Relaxed structures from a DFT study of SiH2(NEt2)2 adsorbed on Si0.5Ge0.5(100)-(2×1), with one Cl on each dimer atom

They can include metastable forms and reference structures, such as a clean host or a free molecule. Learned potentials proposed many of the starting structures, and made any amorphous part.

A slab (C8Cl16Ge56H54N2Si57), relaxed in r2SCAN+rVV10 with the first 64 atoms held:
193
Lattice="15.6507 0 0 0 15.6507 0 0 0 35" pbc="T T F"
H 3.107 1.948 5.04
H 12.512 1.946 5.008
H 0.803 1.963 5.042
H 4.72 1.97 5.039
H 7.02 1.961 5.039
H 8.599 1.957 5.013
H 10.968 1.97 5.013
H 14.876 1.956 5.012
H 0.782 5.863 5
H 3.145 5.868 5.019
H 4.719 5.871 5.035
H 7.013 5.864 5.027
H 8.603 5.864 5.006
H 10.963 5.868 5.009
H 12.541 5.868 5.04
H 14.838 5.865 5.027
H 0.774 9.782 5.013
H 3.142 9.795 5.013
H 4.686 9.771 5.008
H 7.051 9.782 5.012
H 8.629 9.788 5.042
H 10.932 9.774 5.04
H 12.545 9.795 5.039
H 14.845 9.786 5.039
H 0.778 13.689 5.006
H 3.138 13.694 5.009
H 4.716 13.693 5.04
H 7.013 13.69 5.027
H 8.608 13.689 5
H 10.97 13.694 5.019
H 12.544 13.696 5.035
H 14.838 13.69 5.027
Si 1.956 1.956 5.954
Si 5.869 1.956 5.954
Ge 9.782 1.956 5.954
Ge 13.694 1.956 5.954
Ge 1.956 5.869 5.954
Si 5.869 5.869 5.954
Ge 9.782 5.869 5.954
Si 13.694 5.869 5.954
Ge 1.956 9.782 5.954
Ge 5.869 9.782 5.954
Si 9.782 9.782 5.954
Si 13.694 9.782 5.954
Ge 1.956 13.694 5.954
Si 5.869 13.694 5.954
Ge 9.782 13.694 5.954
Si 13.694 13.694 5.954
Ge 1.956 0 7.337
Si 5.869 0 7.337
Si 9.782 0 7.337
Si 13.694 0 7.337
Si 1.956 3.913 7.337
Ge 5.869 3.913 7.337
Ge 9.782 3.913 7.337
Ge 13.694 3.913 7.337
Si 1.956 7.825 7.337
Si 5.869 7.825 7.337
Ge 9.782 7.825 7.337
Si 13.694 7.825 7.337
Ge 1.956 11.738 7.337
Ge 5.869 11.738 7.337
Si 9.782 11.738 7.337
Ge 13.694 11.738 7.337
Ge 7.823 0.003 8.719
Ge 0.023 3.916 8.736
Si 11.742 3.935 8.71
Si 3.893 3.959 8.697
Si 3.915 7.769 8.668
Si 11.766 7.796 8.682
Ge 15.648 7.828 8.717
Ge 7.849 11.744 8.736
Si 3.917 11.761 8.71
Si 11.718 11.786 8.698
Si 3.941 15.62 8.682
Si 11.74 15.594 8.669
Ge 7.82 3.951 8.78
Ge 7.793 7.796 8.758
Ge 15.645 11.777 8.78
Ge 15.618 15.621 8.758
Ge 11.763 1.931 9.988
Ge 3.943 1.953 9.988
Ge 3.939 9.758 9.986
Ge 11.767 9.78 9.988
Si 7.8 1.962 10.064
Si 15.625 1.955 10.061
Si 3.942 5.873 10.12
Si 7.803 9.782 10.059
Si 15.626 9.787 10.061
Si 11.767 13.699 10.123
Si 7.792 5.878 10.216
Ge 11.759 5.874 10.157
Ge 15.636 5.874 10.209
Ge 3.934 13.699 10.158
Ge 7.811 13.7 10.212
Si 15.616 13.705 10.219
Ge 1.95 1.931 11.367
Si 5.876 1.938 11.38
Ge 9.773 1.955 11.37
Si 13.699 1.965 11.378
Ge 1.949 9.781 11.366
Si 5.877 9.794 11.373
Ge 9.775 9.758 11.37
Si 13.701 9.765 11.374
Ge 2.012 5.872 11.588
Si 5.845 5.893 11.564
Ge 9.759 5.901 11.616
Si 13.685 5.868 11.63
Ge 1.935 13.725 11.617
Si 5.86 13.693 11.634
Ge 9.838 13.697 11.594
Si 13.669 13.719 11.569
Si 13.719 0.097 12.827
Si 13.666 3.821 12.848
Si 5.897 7.924 12.816
Si 13.705 7.914 12.844
Si 1.933 0.103 12.899
Si 5.88 0.088 12.853
Ge 9.769 0.087 12.937
Ge 1.985 3.818 12.918
Ge 5.833 3.838 12.868
Ge 9.818 3.832 12.93
Ge 1.942 7.911 12.928
Si 9.758 7.928 12.9
Si 5.841 11.644 12.851
Ge 9.81 11.642 12.925
Ge 1.992 11.655 12.93
Ge 13.66 11.661 12.866
Ge 3.916 0.735 14.096
Si 7.778 0.668 14.128
Si 15.634 0.664 14.081
Ge 11.796 0.771 14.117
Ge 7.811 3.137 14.137
Ge 15.606 3.135 14.091
Si 11.791 3.233 14.132
Si 7.808 8.487 14.081
Si 15.602 8.492 14.118
Ge 3.973 8.589 14.1
Ge 11.745 8.555 14.094
Ge 7.78 10.958 14.099
Ge 15.636 10.96 14.137
Si 3.963 11.051 14.13
Si 3.92 3.196 14.154
Si 11.75 11.015 14.153
Cl 7.784 7.766 15.998
Cl 15.565 7.776 16.03
Cl 7.746 15.597 16.043
Cl 15.614 15.593 15.998
Cl 11.829 0.024 16.147
Cl 15.595 3.836 16.14
Cl 3.931 3.885 16.081
Cl 11.816 3.944 16.051
Cl 4.046 7.801 16.112
Cl 11.769 7.783 16.115
Cl 11.772 11.694 16.082
Cl 3.981 11.758 16.051
Cl 3.928 15.614 16.118
Cl 7.785 3.84 16.181
Cl 7.753 11.642 16.153
Cl 15.607 11.657 16.181
H 2.129 6.566 17.828
H 1.884 9.436 17.888
H 0.683 5.643 18.16
H 4.107 9.819 18.276
H 14.185 6.287 18.365
C 1.483 6.219 18.64
H 13.919 8.013 18.633
H 5.52 7.774 18.743
H 6.449 9.28 18.662
H 2.616 4.415 19.027
C 14.081 7.057 19.134
C 5.692 8.736 19.232
N 0.903 7.379 19.308
Si 1.692 8.9 19.262
C 4.405 9.547 19.291
C 2.285 5.308 19.563
H 13.189 6.82 19.72
H 4.602 10.493 19.817
H 3.165 5.83 19.942
N 3.289 8.827 19.891
C 15.314 7.127 20.03
H 0.762 9.784 20.026
H 6.103 8.544 20.225
H 1.688 4.98 20.416
H 15.408 6.192 20.598
H 15.174 7.921 20.767
H 4.306 7.649 21.308
C 3.478 8.369 21.262
H 2.582 7.808 21.547
H 4.654 10.017 22.064
H 2.908 10.217 22.238
C 3.721 9.489 22.268
H 3.785 9.085 23.28

A slab (C8Cl16Ge56H54N2Si57), relaxed in r2SCAN+rVV10 with the first 64 atoms held:
193
Lattice="15.6507 0 0 0 15.6507 0 0 0 35" pbc="T T F"
H 3.107 1.948 5.04
H 12.512 1.946 5.008
H 0.803 1.963 5.042
H 4.72 1.97 5.039
H 7.02 1.961 5.039
H 8.599 1.957 5.013
H 10.968 1.97 5.013
H 14.876 1.956 5.012
H 0.782 5.863 5
H 3.145 5.868 5.019
H 4.719 5.871 5.035
H 7.013 5.864 5.027
H 8.603 5.864 5.006
H 10.963 5.868 5.009
H 12.541 5.868 5.04
H 14.838 5.865 5.027
H 0.774 9.782 5.013
H 3.142 9.795 5.013
H 4.686 9.771 5.008
H 7.051 9.782 5.012
H 8.629 9.788 5.042
H 10.932 9.774 5.04
H 12.545 9.795 5.039
H 14.845 9.786 5.039
H 0.778 13.689 5.006
H 3.138 13.694 5.009
H 4.716 13.693 5.04
H 7.013 13.69 5.027
H 8.608 13.689 5
H 10.97 13.694 5.019
H 12.544 13.696 5.035
H 14.838 13.69 5.027
Si 1.956 1.956 5.954
Si 5.869 1.956 5.954
Ge 9.782 1.956 5.954
Ge 13.694 1.956 5.954
Ge 1.956 5.869 5.954
Si 5.869 5.869 5.954
Ge 9.782 5.869 5.954
Si 13.694 5.869 5.954
Ge 1.956 9.782 5.954
Ge 5.869 9.782 5.954
Si 9.782 9.782 5.954
Si 13.694 9.782 5.954
Ge 1.956 13.694 5.954
Si 5.869 13.694 5.954
Ge 9.782 13.694 5.954
Si 13.694 13.694 5.954
Ge 1.956 0 7.337
Si 5.869 0 7.337
Si 9.782 0 7.337
Si 13.694 0 7.337
Si 1.956 3.913 7.337
Ge 5.869 3.913 7.337
Ge 9.782 3.913 7.337
Ge 13.694 3.913 7.337
Si 1.956 7.825 7.337
Si 5.869 7.825 7.337
Ge 9.782 7.825 7.337
Si 13.694 7.825 7.337
Ge 1.956 11.738 7.337
Ge 5.869 11.738 7.337
Si 9.782 11.738 7.337
Ge 13.694 11.738 7.337
Ge 7.824 0.003 8.719
Ge 0.024 3.916 8.736
Si 11.742 3.934 8.71
Si 3.893 3.96 8.699
Si 3.916 7.769 8.668
Si 11.766 7.796 8.682
Ge 15.648 7.827 8.718
Ge 7.848 11.743 8.736
Si 3.917 11.761 8.711
Si 11.719 11.786 8.698
Si 3.942 15.621 8.683
Si 11.741 15.594 8.669
Ge 7.819 3.951 8.78
Ge 7.793 7.796 8.758
Ge 15.645 11.777 8.78
Ge 15.618 15.62 8.758
Ge 11.765 1.931 9.989
Ge 3.943 1.954 9.99
Ge 3.94 9.757 9.987
Ge 11.767 9.78 9.987
Si 7.801 1.961 10.063
Si 15.626 1.955 10.061
Si 3.943 5.874 10.122
Si 7.798 9.782 10.061
Si 15.626 9.787 10.061
Si 11.767 13.699 10.123
Si 7.789 5.878 10.217
Ge 11.76 5.873 10.156
Ge 15.638 5.873 10.209
Ge 3.935 13.7 10.159
Ge 7.812 13.699 10.212
Si 15.616 13.704 10.218
Ge 1.95 1.933 11.369
Si 5.878 1.938 11.379
Ge 9.774 1.955 11.369
Si 13.701 1.965 11.378
Ge 1.949 9.779 11.366
Si 5.873 9.79 11.381
Ge 9.773 9.762 11.365
Si 13.702 9.764 11.374
Ge 2.014 5.872 11.592
Si 5.845 5.894 11.57
Ge 9.759 5.898 11.612
Si 13.687 5.865 11.629
Ge 1.934 13.727 11.616
Si 5.861 13.693 11.634
Ge 9.838 13.696 11.594
Si 13.671 13.718 11.569
Si 13.722 0.097 12.827
Si 13.669 3.819 12.85
Si 5.893 7.922 12.832
Si 13.708 7.911 12.841
Si 1.931 0.104 12.9
Si 5.882 0.088 12.853
Ge 9.768 0.086 12.935
Ge 1.985 3.817 12.922
Ge 5.835 3.837 12.868
Ge 9.82 3.831 12.929
Ge 1.944 7.912 12.932
Si 9.753 7.928 12.887
Si 5.842 11.646 12.853
Ge 9.814 11.642 12.926
Ge 1.994 11.655 12.924
Ge 13.659 11.66 12.867
Ge 3.917 0.733 14.095
Si 7.78 0.67 14.129
Si 15.635 0.668 14.086
Ge 11.796 0.766 14.113
Ge 7.814 3.14 14.138
Ge 15.608 3.14 14.103
Si 11.792 3.226 14.129
Si 7.811 8.49 14.083
Ge 11.74 8.548 14.075
Si 15.602 8.489 14.121
Ge 3.967 8.595 14.119
Ge 7.783 10.961 14.098
Ge 15.64 10.958 14.129
Si 3.963 11.056 14.132
Si 3.923 3.193 14.153
Si 11.752 11.005 14.155
Cl 7.799 7.77 16.001
Cl 15.558 7.767 16.031
Cl 7.749 15.601 16.045
Cl 15.613 15.591 16.001
Cl 11.828 0.013 16.14
Cl 3.948 3.877 16.079
Cl 11.82 3.918 16.054
Cl 15.584 3.853 16.143
Cl 11.727 7.747 16.085
Cl 7.769 11.659 16.146
Cl 11.789 11.652 16.096
Cl 3.978 11.759 16.053
Cl 3.93 15.61 16.115
Cl 7.804 3.849 16.182
Cl 3.984 7.861 16.154
Cl 15.631 11.677 16.172
H 13.737 6.066 17.906
H 13.435 8.95 18
H 11.495 5.753 18.165
H 14.904 9.84 18.325
H 9.143 6.3 18.5
H 1.396 9.152 18.471
H 1.629 7.414 18.668
H 10.092 7.787 18.673
C 14.106 9.263 18.806
C 9.889 6.809 19.115
C 11.16 5.971 19.181
C 1.501 8.354 19.209
Si 13.883 6.562 19.302
H 12.992 11.06 19.268
N 14.677 8.073 19.429
H 10.924 4.999 19.639
H 2.411 8.547 19.781
C 13.336 10.154 19.774
N 12.262 6.631 19.867
H 14.774 5.643 20.073
H 9.45 6.964 20.102
C 0.287 8.277 20.13
H 12.465 9.627 20.165
H 13.958 10.46 20.617
H 0.223 9.195 20.729
H 0.427 7.457 20.839
C 12.023 7.007 21.256
H 11.21 7.742 21.313
H 12.917 7.528 21.613
H 10.78 5.341 21.905
H 12.513 5.089 22.135
C 11.715 5.832 22.178
H 11.618 6.174 23.21

A slab (C8Cl16Ge56H54N2Si57), relaxed in r2SCAN+rVV10 with the first 64 atoms held:
193
Lattice="15.6507 0 0 0 15.6507 0 0 0 35" pbc="T T F"
H 3.107 1.948 5.04
H 12.512 1.946 5.008
H 0.803 1.963 5.042
H 4.72 1.97 5.039
H 7.02 1.961 5.039
H 8.599 1.957 5.013
H 10.968 1.97 5.013
H 14.876 1.956 5.012
H 0.782 5.863 5
H 3.145 5.868 5.019
H 4.719 5.871 5.035
H 7.013 5.864 5.027
H 8.603 5.864 5.006
H 10.963 5.868 5.009
H 12.541 5.868 5.04
H 14.838 5.865 5.027
H 0.774 9.782 5.013
H 3.142 9.795 5.013
H 4.686 9.771 5.008
H 7.051 9.782 5.012
H 8.629 9.788 5.042
H 10.932 9.774 5.04
H 12.545 9.795 5.039
H 14.845 9.786 5.039
H 0.778 13.689 5.006
H 3.138 13.694 5.009
H 4.716 13.693 5.04
H 7.013 13.69 5.027
H 8.608 13.689 5
H 10.97 13.694 5.019
H 12.544 13.696 5.035
H 14.838 13.69 5.027
Si 1.956 1.956 5.954
Si 5.869 1.956 5.954
Ge 9.782 1.956 5.954
Ge 13.694 1.956 5.954
Ge 1.956 5.869 5.954
Si 5.869 5.869 5.954
Ge 9.782 5.869 5.954
Si 13.694 5.869 5.954
Ge 1.956 9.782 5.954
Ge 5.869 9.782 5.954
Si 9.782 9.782 5.954
Si 13.694 9.782 5.954
Ge 1.956 13.694 5.954
Si 5.869 13.694 5.954
Ge 9.782 13.694 5.954
Si 13.694 13.694 5.954
Ge 1.956 0 7.337
Si 5.869 0 7.337
Si 9.782 0 7.337
Si 13.694 0 7.337
Si 1.956 3.913 7.337
Ge 5.869 3.913 7.337
Ge 9.782 3.913 7.337
Ge 13.694 3.913 7.337
Si 1.956 7.825 7.337
Si 5.869 7.825 7.337
Ge 9.782 7.825 7.337
Si 13.694 7.825 7.337
Ge 1.956 11.738 7.337
Ge 5.869 11.738 7.337
Si 9.782 11.738 7.337
Ge 13.694 11.738 7.337
Ge 7.824 0.003 8.718
Ge 0.023 3.916 8.736
Si 11.742 3.935 8.711
Si 3.893 3.96 8.699
Si 3.915 7.768 8.668
Si 11.767 7.794 8.681
Ge 15.648 7.828 8.718
Ge 7.849 11.742 8.736
Si 3.917 11.762 8.71
Si 11.719 11.786 8.698
Si 3.941 15.622 8.682
Si 11.741 15.595 8.669
Ge 7.82 3.951 8.78
Ge 7.793 7.795 8.757
Ge 15.645 11.777 8.78
Ge 15.618 15.621 8.758
Ge 11.764 1.932 9.989
Ge 3.944 1.954 9.99
Ge 3.937 9.757 9.985
Ge 11.77 9.778 9.985
Si 7.801 1.962 10.063
Si 15.626 1.955 10.062
Si 3.943 5.874 10.123
Si 7.8 9.78 10.059
Si 15.625 9.787 10.062
Si 11.768 13.701 10.122
Si 7.79 5.879 10.218
Ge 11.759 5.874 10.158
Ge 15.637 5.874 10.21
Ge 3.934 13.701 10.157
Ge 7.811 13.7 10.21
Si 15.615 13.704 10.219
Ge 1.951 1.932 11.369
Si 5.879 1.939 11.38
Ge 9.773 1.954 11.37
Si 13.7 1.966 11.379
Ge 1.947 9.778 11.367
Si 5.872 9.79 11.373
Ge 9.778 9.755 11.36
Si 13.702 9.765 11.378
Ge 2.013 5.872 11.593
Si 5.845 5.896 11.569
Ge 9.759 5.901 11.615
Si 13.687 5.866 11.631
Ge 1.934 13.726 11.616
Si 5.86 13.696 11.63
Ge 9.839 13.7 11.59
Si 13.669 13.719 11.57
Si 13.72 0.098 12.828
Si 5.895 7.926 12.826
Si 13.708 7.912 12.847
Si 5.838 11.646 12.841
Si 1.933 0.102 12.9
Si 5.883 0.089 12.854
Ge 9.768 0.087 12.937
Ge 1.987 3.817 12.922
Ge 5.835 3.838 12.868
Ge 9.818 3.832 12.928
Si 13.668 3.82 12.852
Ge 1.946 7.912 12.935
Si 9.754 7.93 12.894
Ge 9.813 11.641 12.908
Ge 1.992 11.654 12.926
Ge 13.657 11.662 12.87
Ge 3.919 0.731 14.096
Si 7.78 0.672 14.133
Si 15.635 0.665 14.084
Ge 11.796 0.769 14.117
Ge 7.813 3.143 14.141
Ge 15.608 3.137 14.098
Si 11.789 3.231 14.133
Si 7.809 8.498 14.082
Si 15.605 8.492 14.126
Ge 3.972 8.593 14.119
Ge 11.743 8.552 14.084
Ge 7.782 10.971 14.078
Ge 15.637 10.961 14.135
Si 3.964 11.054 14.127
Si 3.925 3.192 14.155
Si 11.742 11.01 14.152
Cl 7.793 7.773 15.994
Cl 15.574 7.773 16.041
Cl 3.97 11.768 16.044
Cl 15.614 15.59 15.999
Cl 11.828 0.017 16.144
Cl 15.591 3.838 16.144
Cl 3.951 3.872 16.082
Cl 11.803 3.936 16.054
Cl 4.003 7.841 16.144
Cl 11.775 7.766 16.102
Cl 11.744 11.671 16.088
Cl 7.767 11.76 16.093
Cl 3.938 15.607 16.117
Cl 7.751 15.608 16.051
Cl 7.801 3.863 16.18
Cl 15.61 11.661 16.18
H 9.033 10.003 17.938
H 6.142 9.628 17.965
H 9.94 8.53 18.178
H 5.786 11.848 18.237
H 9.248 6.385 18.312
H 6.322 14.213 18.505
H 7.524 6.15 18.627
H 7.83 13.286 18.617
C 9.395 9.317 18.71
C 8.502 6.265 19.101
H 11.225 10.41 19.085
C 6.872 13.483 19.104
C 6.058 12.201 19.233
Si 6.712 9.495 19.333
N 8.245 8.734 19.394
H 8.732 5.342 19.639
C 10.346 10.067 19.636
H 5.112 12.43 19.747
N 6.774 11.119 19.894
C 8.492 7.459 20.052
H 5.853 8.585 20.149
H 9.849 10.934 20.072
H 7.074 13.941 20.074
H 10.693 9.427 20.45
H 9.449 7.508 20.587
H 7.722 7.304 20.811
C 7.22 11.377 21.258
H 7.943 12.203 21.268
H 7.773 10.495 21.595
H 5.572 12.603 21.983
H 5.359 10.869 22.243
C 6.092 11.678 22.239
H 6.487 11.791 23.25

A slab (C8Cl16Ge56H54N2Si57), relaxed in r2SCAN+rVV10 with the first 64 atoms held:
193
Lattice="15.6507 0 0 0 15.6507 0 0 0 35" pbc="T T F"
H 3.107 1.948 5.04
H 12.512 1.946 5.008
H 0.803 1.963 5.042
H 4.72 1.97 5.039
H 7.02 1.961 5.039
H 8.599 1.957 5.013
H 10.968 1.97 5.013
H 14.876 1.956 5.012
H 0.782 5.863 5
H 3.145 5.868 5.019
H 4.719 5.871 5.035
H 7.013 5.864 5.027
H 8.603 5.864 5.006
H 10.963 5.868 5.009
H 12.541 5.868 5.04
H 14.838 5.865 5.027
H 0.774 9.782 5.013
H 3.142 9.795 5.013
H 4.686 9.771 5.008
H 7.051 9.782 5.012
H 8.629 9.788 5.042
H 10.932 9.774 5.04
H 12.545 9.795 5.039
H 14.845 9.786 5.039
H 0.778 13.689 5.006
H 3.138 13.694 5.009
H 4.716 13.693 5.04
H 7.013 13.69 5.027
H 8.608 13.689 5
H 10.97 13.694 5.019
H 12.544 13.696 5.035
H 14.838 13.69 5.027
Si 1.956 1.956 5.954
Si 5.869 1.956 5.954
Ge 9.782 1.956 5.954
Ge 13.694 1.956 5.954
Ge 1.956 5.869 5.954
Si 5.869 5.869 5.954
Ge 9.782 5.869 5.954
Si 13.694 5.869 5.954
Ge 1.956 9.782 5.954
Ge 5.869 9.782 5.954
Si 9.782 9.782 5.954
Si 13.694 9.782 5.954
Ge 1.956 13.694 5.954
Si 5.869 13.694 5.954
Ge 9.782 13.694 5.954
Si 13.694 13.694 5.954
Ge 1.956 0 7.337
Si 5.869 0 7.337
Si 9.782 0 7.337
Si 13.694 0 7.337
Si 1.956 3.913 7.337
Ge 5.869 3.913 7.337
Ge 9.782 3.913 7.337
Ge 13.694 3.913 7.337
Si 1.956 7.825 7.337
Si 5.869 7.825 7.337
Ge 9.782 7.825 7.337
Si 13.694 7.825 7.337
Ge 1.956 11.738 7.337
Ge 5.869 11.738 7.337
Si 9.782 11.738 7.337
Ge 13.694 11.738 7.337
Ge 7.824 0.003 8.719
Ge 0.023 3.917 8.737
Si 11.742 3.935 8.711
Si 3.893 3.96 8.698
Si 3.916 7.769 8.668
Si 11.766 7.795 8.682
Ge 15.648 7.827 8.718
Ge 7.849 11.742 8.737
Si 3.917 11.76 8.71
Si 11.719 11.785 8.699
Si 3.942 15.621 8.682
Si 11.74 15.595 8.669
Ge 7.819 3.951 8.782
Ge 7.793 7.795 8.759
Ge 15.645 11.776 8.78
Ge 15.618 15.621 8.757
Ge 11.763 1.932 9.989
Ge 3.943 1.953 9.989
Ge 3.94 9.756 9.987
Ge 11.768 9.777 9.988
Si 7.799 1.961 10.066
Si 15.624 1.956 10.061
Si 3.943 5.874 10.122
Si 7.801 9.78 10.063
Si 15.626 9.786 10.063
Si 11.767 13.7 10.122
Si 7.791 5.879 10.22
Ge 11.759 5.874 10.158
Ge 15.636 5.874 10.211
Ge 3.935 13.7 10.157
Ge 7.812 13.7 10.211
Si 15.616 13.705 10.216
Ge 1.95 1.931 11.367
Si 5.875 1.936 11.382
Ge 9.773 1.954 11.372
Si 13.698 1.966 11.378
Ge 1.95 9.778 11.367
Si 5.874 9.79 11.379
Ge 9.777 9.758 11.37
Si 13.702 9.761 11.376
Ge 2.014 5.873 11.591
Si 5.844 5.894 11.57
Ge 9.76 5.901 11.618
Si 13.685 5.869 11.633
Ge 1.934 13.726 11.613
Si 5.861 13.693 11.633
Ge 9.838 13.696 11.593
Si 13.669 13.719 11.566
Si 13.72 0.097 12.826
Si 13.666 3.821 12.85
Si 5.894 7.923 12.831
Si 5.842 11.646 12.849
Si 1.931 0.102 12.898
Si 5.879 0.085 12.857
Ge 9.769 0.085 12.937
Ge 1.989 3.817 12.917
Ge 5.833 3.835 12.868
Ge 9.82 3.831 12.933
Ge 1.943 7.912 12.935
Si 9.758 7.929 12.901
Si 13.706 7.913 12.853
Ge 9.814 11.642 12.925
Ge 1.992 11.656 12.922
Ge 13.658 11.661 12.859
Ge 3.913 0.729 14.099
Si 7.778 0.666 14.13
Si 15.634 0.67 14.079
Ge 11.796 0.766 14.116
Ge 7.812 3.135 14.137
Ge 15.61 3.14 14.091
Si 11.792 3.227 14.135
Si 7.809 8.491 14.085
Si 15.604 8.499 14.125
Ge 3.968 8.597 14.117
Ge 11.744 8.56 14.097
Ge 7.782 10.963 14.097
Ge 15.636 10.965 14.126
Si 3.963 11.058 14.126
Si 3.922 3.19 14.155
Si 11.754 11.021 14.157
Cl 7.787 7.766 16
Cl 15.58 7.796 16.048
Cl 3.979 11.769 16.047
Cl 7.741 15.6 16.047
Cl 15.604 15.609 16.001
Cl 11.832 0.014 16.144
Cl 15.602 3.839 16.138
Cl 3.941 3.873 16.082
Cl 11.818 3.923 16.059
Cl 11.758 7.782 16.116
Cl 7.763 11.666 16.143
Cl 11.793 11.709 16.081
Cl 3.897 15.608 16.124
Cl 7.789 3.837 16.183
Cl 3.995 7.864 16.153
Cl 15.607 11.66 16.168
H 14.078 13.683 17.939
H 1.275 13.808 17.916
H 2.18 12.361 18.284
H 13.778 0.258 18.383
H 1.519 10.201 18.508
H 15.442 9.928 18.737
C 1.591 13.163 18.743
H 0.315 1.42 18.832
H 14.588 2.531 18.797
H 3.363 14.326 19.184
C 15.042 1.702 19.343
C 0.732 10.108 19.26
Si 14.559 13.42 19.322
C 14.075 0.525 19.4
N 0.405 12.586 19.367
C 2.465 13.971 19.696
H 13.154 0.839 19.911
H 0.961 9.235 19.876
H 13.632 12.486 20.027
N 14.642 14.986 20.019
C 0.63 11.361 20.124
H 1.918 14.836 20.071
H 15.301 2.066 20.339
H 2.785 13.371 20.551
H 1.543 11.466 20.725
H 15.459 11.237 20.835
C 15.019 15.101 21.423
H 0.112 0.248 21.55
H 15.53 14.175 21.704
H 13.356 0.645 22.162
H 13.101 14.551 22.264
C 13.846 15.342 22.366
H 14.187 15.363 23.403
